Relaxed structures from a DFT study of BMe3 adsorbed on bare Si(100), with buckled dimers (p(2×2))

They can include metastable forms and reference structures, such as a clean host or a free molecule. Learned potentials proposed many of the starting structures, and made any amorphous part.

A slab (BC3H25Si56), relaxed in r2SCAN+rVV10 with the first 32 atoms held:
85
Lattice="10.8715 0 0 0 10.8715 0 0 0 30" pbc="T T F"
H 0.814 0.797 5.007
H 6.227 0.815 5
H 1.92 1.904 5.007
H 7.338 1.927 5
H 3.515 3.532 5.007
H 8.969 3.509 5
H 4.622 4.638 5.007
H 10.08 4.62 5
H 6.25 6.233 5.007
H 0.791 6.251 5
H 7.356 7.339 5.007
H 1.903 7.362 5
H 3.533 8.945 5
H 8.951 8.968 5.007
H 4.644 10.056 5
H 10.057 10.074 5.007
Si 0 0 5.929
Si 5.436 0 5.929
Si 2.718 2.718 5.929
Si 8.154 2.718 5.929
Si 0 5.436 5.929
Si 5.436 5.436 5.929
Si 2.718 8.154 5.929
Si 8.154 8.154 5.929
Si 4.077 1.359 7.287
Si 9.513 1.359 7.287
Si 1.359 4.077 7.287
Si 6.795 4.077 7.287
Si 4.077 6.795 7.287
Si 9.513 6.795 7.287
Si 1.359 9.513 7.287
Si 6.795 9.513 7.287
Si 8.144 0.006 8.646
Si 5.482 2.676 8.641
Si 10.825 2.764 8.641
Si 2.712 5.446 8.646
Si 8.167 5.423 8.644
Si 0.042 8.108 8.641
Si 5.389 8.201 8.641
Si 2.725 10.865 8.646
Si 1.332 1.386 9.905
Si 4.107 4.059 9.91
Si 6.775 6.816 9.894
Si 9.532 9.483 9.909
Si 6.818 1.343 10.091
Si 9.495 4.095 10.102
Si 1.377 6.773 10.092
Si 4.054 9.536 10.096
Si 10.866 0 11.231
Si 2.719 2.724 11.231
Si 5.449 5.445 11.235
Si 8.146 8.141 11.235
Si 5.43 0.017 11.493
Si 8.162 2.707 11.507
Si 0.012 5.428 11.507
Si 2.703 8.16 11.493
Si 4.193 6.791 12.737
Si 6.8 9.399 12.736
Si 9.667 1.356 12.775
Si 4.075 1.516 12.754
Si 1.363 3.923 12.775
Si 6.657 4.059 12.763
Si 9.532 6.935 12.762
Si 1.204 9.516 12.755
Si 2.033 0.686 13.516
Si 3.421 4.737 13.514
Si 7.505 6.087 13.508
Si 8.853 10.17 13.515
Si 5.882 7.71 14.12
Si 0.452 2.267 14.231
Si 4.999 3.154 14.225
Si 10.437 8.593 14.224
H 3.243 9.013 15.098
H 4.471 10.302 15.093
C 4.085 9.443 15.656
B 5.227 8.36 16.065
H 3.836 6.545 16.199
H 6.973 9.837 16.155
H 3.666 9.846 16.59
C 6.541 9.009 16.733
C 4.65 7.026 16.759
H 7.342 8.294 16.939
H 5.406 6.263 16.965
H 4.215 7.309 17.727
H 6.251 9.444 17.7

A slab (BC3H25Si56), relaxed in r2SCAN+rVV10 with the first 32 atoms held:
85
Lattice="10.8715 0 0 0 10.8715 0 0 0 30" pbc="T T F"
H 0.814 0.797 5.007
H 6.227 0.815 5
H 1.92 1.904 5.007
H 7.338 1.927 5
H 3.515 3.532 5.007
H 8.969 3.509 5
H 4.622 4.638 5.007
H 10.08 4.62 5
H 6.25 6.233 5.007
H 0.791 6.251 5
H 7.356 7.339 5.007
H 1.903 7.362 5
H 3.533 8.945 5
H 8.951 8.968 5.007
H 4.644 10.056 5
H 10.057 10.074 5.007
Si 0 0 5.929
Si 5.436 0 5.929
Si 2.718 2.718 5.929
Si 8.154 2.718 5.929
Si 0 5.436 5.929
Si 5.436 5.436 5.929
Si 2.718 8.154 5.929
Si 8.154 8.154 5.929
Si 4.077 1.359 7.287
Si 9.513 1.359 7.287
Si 1.359 4.077 7.287
Si 6.795 4.077 7.287
Si 4.077 6.795 7.287
Si 9.513 6.795 7.287
Si 1.359 9.513 7.287
Si 6.795 9.513 7.287
Si 8.143 0.006 8.646
Si 5.482 2.676 8.641
Si 10.825 2.765 8.641
Si 2.712 5.446 8.646
Si 8.167 5.423 8.644
Si 0.041 8.108 8.641
Si 5.389 8.201 8.641
Si 2.725 10.866 8.646
Si 1.333 1.387 9.906
Si 4.106 4.057 9.909
Si 6.775 6.816 9.894
Si 9.53 9.483 9.91
Si 6.816 1.341 10.092
Si 9.495 4.095 10.102
Si 1.375 6.773 10.091
Si 4.054 9.536 10.096
Si 10.866 0 11.23
Si 2.719 2.725 11.233
Si 5.449 5.443 11.232
Si 8.143 8.143 11.238
Si 5.429 0.016 11.495
Si 8.161 2.707 11.506
Si 0.011 5.428 11.507
Si 2.701 8.16 11.492
Si 4.191 6.788 12.731
Si 6.796 9.398 12.743
Si 9.666 1.355 12.773
Si 4.075 1.515 12.757
Si 1.363 3.924 12.777
Si 6.654 4.057 12.761
Si 9.53 6.934 12.763
Si 1.203 9.517 12.754
Si 2.032 0.687 13.516
Si 3.419 4.738 13.518
Si 7.502 6.085 13.507
Si 8.853 10.17 13.513
Si 5.876 7.703 14.121
Si 0.45 2.266 14.23
Si 4.999 3.154 14.228
Si 10.436 8.593 14.223
H 3.258 9.068 15.065
H 4.532 10.309 15.144
C 4.096 9.447 15.664
H 3.714 6.544 16.076
B 5.18 8.304 16.07
H 6.983 9.698 16.289
H 3.662 9.832 16.597
C 4.526 6.966 16.684
C 6.492 8.869 16.814
H 5.243 6.163 16.882
H 7.252 8.11 17.02
H 4.067 7.224 17.649
H 6.18 9.275 17.787

A slab (BC3H25Si56), relaxed in r2SCAN+rVV10 with the first 32 atoms held:
85
Lattice="10.8715 0 0 0 10.8715 0 0 0 30" pbc="T T F"
H 0.814 0.797 5.007
H 6.227 0.815 5
H 1.92 1.904 5.007
H 7.338 1.927 5
H 3.515 3.532 5.007
H 8.969 3.509 5
H 4.622 4.638 5.007
H 10.08 4.62 5
H 6.25 6.233 5.007
H 0.791 6.251 5
H 7.356 7.339 5.007
H 1.903 7.362 5
H 3.533 8.945 5
H 8.951 8.968 5.007
H 4.644 10.056 5
H 10.057 10.074 5.007
Si 0 0 5.929
Si 5.436 0 5.929
Si 2.718 2.718 5.929
Si 8.154 2.718 5.929
Si 0 5.436 5.929
Si 5.436 5.436 5.929
Si 2.718 8.154 5.929
Si 8.154 8.154 5.929
Si 4.077 1.359 7.287
Si 9.513 1.359 7.287
Si 1.359 4.077 7.287
Si 6.795 4.077 7.287
Si 4.077 6.795 7.287
Si 9.513 6.795 7.287
Si 1.359 9.513 7.287
Si 6.795 9.513 7.287
Si 8.146 0.009 8.645
Si 5.483 2.672 8.642
Si 10.824 2.765 8.643
Si 2.708 5.447 8.644
Si 8.163 5.425 8.643
Si 0.049 8.107 8.641
Si 5.388 8.201 8.643
Si 2.727 10.863 8.645
Si 1.334 1.382 9.902
Si 4.1 4.056 9.898
Si 6.771 6.815 9.898
Si 9.54 9.488 9.9
Si 6.817 1.337 10.099
Si 9.491 4.1 10.101
Si 1.382 6.774 10.101
Si 4.053 9.535 10.101
Si 0.002 -0.001 11.232
Si 2.717 2.724 11.222
Si 5.435 5.436 11.228
Si 8.155 8.149 11.219
Si 5.436 0 11.506
Si 8.156 2.715 11.508
Si 10.87 5.439 11.508
Si 2.714 8.158 11.512
Si 4.07 1.511 12.749
Si 6.803 9.359 12.741
Si 9.667 1.357 12.76
Si 1.353 3.925 12.759
Si 6.647 4.074 12.759
Si 4.228 6.802 12.761
Si 9.518 6.954 12.762
Si 1.202 9.51 12.774
Si 2.017 0.698 13.502
Si 3.408 4.746 13.489
Si 7.462 6.133 13.484
Si 8.845 10.181 13.518
Si 0.442 2.275 14.225
Si 4.978 3.168 14.2
Si 5.896 7.709 14.205
Si 10.425 8.596 14.244
H 7.251 1.01 15.125
H 4.606 10.503 15.296
H 7.271 10.315 15.939
C 7.198 0.524 16.112
C 4.519 0.117 16.273
H 3.591 0.695 16.317
B 5.792 0.927 16.708
H 8.063 0.867 16.682
H 4.404 10.168 16.997
H 6.453 2.813 17.709
C 5.713 2.019 17.827
H 4.726 2.463 17.966
H 5.974 1.514 18.769

A slab (BC3H25Si56), relaxed in r2SCAN+rVV10 with the first 32 atoms held:
85
Lattice="10.8715 0 0 0 10.8715 0 0 0 30" pbc="T T F"
H 0.814 0.797 5.007
H 6.227 0.815 5
H 1.92 1.904 5.007
H 7.338 1.927 5
H 3.515 3.532 5.007
H 8.969 3.509 5
H 4.622 4.638 5.007
H 10.08 4.62 5
H 6.25 6.233 5.007
H 0.791 6.251 5
H 7.356 7.339 5.007
H 1.903 7.362 5
H 3.533 8.945 5
H 8.951 8.968 5.007
H 4.644 10.056 5
H 10.057 10.074 5.007
Si 0 0 5.929
Si 5.436 0 5.929
Si 2.718 2.718 5.929
Si 8.154 2.718 5.929
Si 0 5.436 5.929
Si 5.436 5.436 5.929
Si 2.718 8.154 5.929
Si 8.154 8.154 5.929
Si 4.077 1.359 7.287
Si 9.513 1.359 7.287
Si 1.359 4.077 7.287
Si 6.795 4.077 7.287
Si 4.077 6.795 7.287
Si 9.513 6.795 7.287
Si 1.359 9.513 7.287
Si 6.795 9.513 7.287
Si 8.144 0.006 8.646
Si 5.482 2.676 8.641
Si 10.826 2.764 8.641
Si 2.713 5.446 8.646
Si 8.167 5.423 8.644
Si 0.042 8.108 8.641
Si 5.389 8.201 8.641
Si 2.725 10.865 8.646
Si 1.333 1.386 9.906
Si 4.106 4.058 9.909
Si 6.775 6.815 9.894
Si 9.532 9.483 9.909
Si 6.817 1.342 10.091
Si 9.495 4.095 10.102
Si 1.377 6.773 10.091
Si 4.054 9.536 10.096
Si 2.72 2.724 11.231
Si 5.449 5.444 11.235
Si 8.146 8.141 11.234
Si 10.866 10.87 11.231
Si 5.43 0.016 11.493
Si 8.162 2.707 11.507
Si 0.012 5.428 11.507
Si 2.703 8.16 11.493
Si 4.192 6.79 12.737
Si 6.8 9.398 12.736
Si 9.667 1.355 12.775
Si 4.075 1.515 12.755
Si 1.363 3.923 12.775
Si 6.656 4.058 12.762
Si 9.533 6.935 12.762
Si 1.204 9.516 12.755
Si 2.033 0.686 13.516
Si 3.42 4.737 13.515
Si 7.505 6.086 13.506
Si 8.853 10.17 13.516
Si 5.883 7.708 14.119
Si 0.452 2.267 14.23
Si 4.999 3.154 14.225
Si 10.437 8.591 14.226
H 3.274 9.069 15.103
H 4.535 10.325 15.098
C 4.127 9.476 15.661
B 5.239 8.362 16.068
H 3.806 6.581 16.188
H 7.026 9.792 16.171
H 3.72 9.889 16.595
C 6.569 8.973 16.743
C 4.629 7.039 16.753
H 7.35 8.234 16.946
H 5.366 6.257 16.957
H 4.198 7.326 17.722
H 6.288 9.41 17.711

A slab (BC3H25Si56), relaxed in r2SCAN+rVV10 with the first 32 atoms held:
85
Lattice="10.8715 0 0 0 10.8715 0 0 0 30" pbc="T T F"
H 0.814 0.797 5.007
H 6.227 0.815 5
H 1.92 1.904 5.007
H 7.338 1.927 5
H 3.515 3.532 5.007
H 8.969 3.509 5
H 4.622 4.638 5.007
H 10.08 4.62 5
H 6.25 6.233 5.007
H 0.791 6.251 5
H 7.356 7.339 5.007
H 1.903 7.362 5
H 3.533 8.945 5
H 8.951 8.968 5.007
H 4.644 10.056 5
H 10.057 10.074 5.007
Si 0 0 5.929
Si 5.436 0 5.929
Si 2.718 2.718 5.929
Si 8.154 2.718 5.929
Si 0 5.436 5.929
Si 5.436 5.436 5.929
Si 2.718 8.154 5.929
Si 8.154 8.154 5.929
Si 4.077 1.359 7.287
Si 9.513 1.359 7.287
Si 1.359 4.077 7.287
Si 6.795 4.077 7.287
Si 4.077 6.795 7.287
Si 9.513 6.795 7.287
Si 1.359 9.513 7.287
Si 6.795 9.513 7.287
Si 8.145 0.009 8.646
Si 5.479 2.675 8.638
Si 10.832 2.761 8.644
Si 8.166 5.426 8.646
Si 2.701 5.453 8.642
Si 0.046 8.108 8.643
Si 5.394 8.194 8.644
Si 2.728 10.86 8.646
Si 1.344 1.381 9.911
Si 4.094 4.06 9.887
Si 6.773 6.811 9.911
Si 9.537 9.489 9.905
Si 6.813 1.341 10.094
Si 9.502 4.102 10.095
Si 1.375 6.779 10.106
Si 4.052 9.524 10.095
Si 10.87 0.001 11.234
Si 2.701 2.751 11.216
Si 5.403 5.454 11.215
Si 8.153 8.155 11.235
Si 8.161 2.719 11.491
Si 0.005 5.431 11.518
Si 2.723 8.149 11.518
Si 5.435 10.866 11.491
Si 4.029 1.474 12.714
Si 6.681 4.126 12.712
Si 9.656 1.365 12.763
Si 1.419 3.963 12.756
Si 4.191 6.735 12.756
Si 9.52 6.949 12.769
Si 6.789 9.37 12.763
Si 1.206 9.507 12.769
Si 1.969 0.712 13.489
Si 7.443 6.185 13.489
Si 8.846 10.18 13.498
Si 4.897 3.258 13.991
Si 3.18 4.975 13.967
Si 0.438 2.313 14.183
Si 5.841 7.716 14.183
Si 10.419 8.607 14.221
C 2.699 5.456 15.727
H 1.926 6.229 15.703
B 5.301 2.859 15.937
H 3.474 1.592 16.272
H 2.304 4.596 16.27
H 6.539 4.696 16.287
H 3.56 5.854 16.269
H 5.014 0.794 16.427
H 7.383 3.178 16.362
C 6.435 3.666 16.64
C 4.489 1.736 16.651
H 4.46 1.827 17.74
H 6.383 3.662 17.731
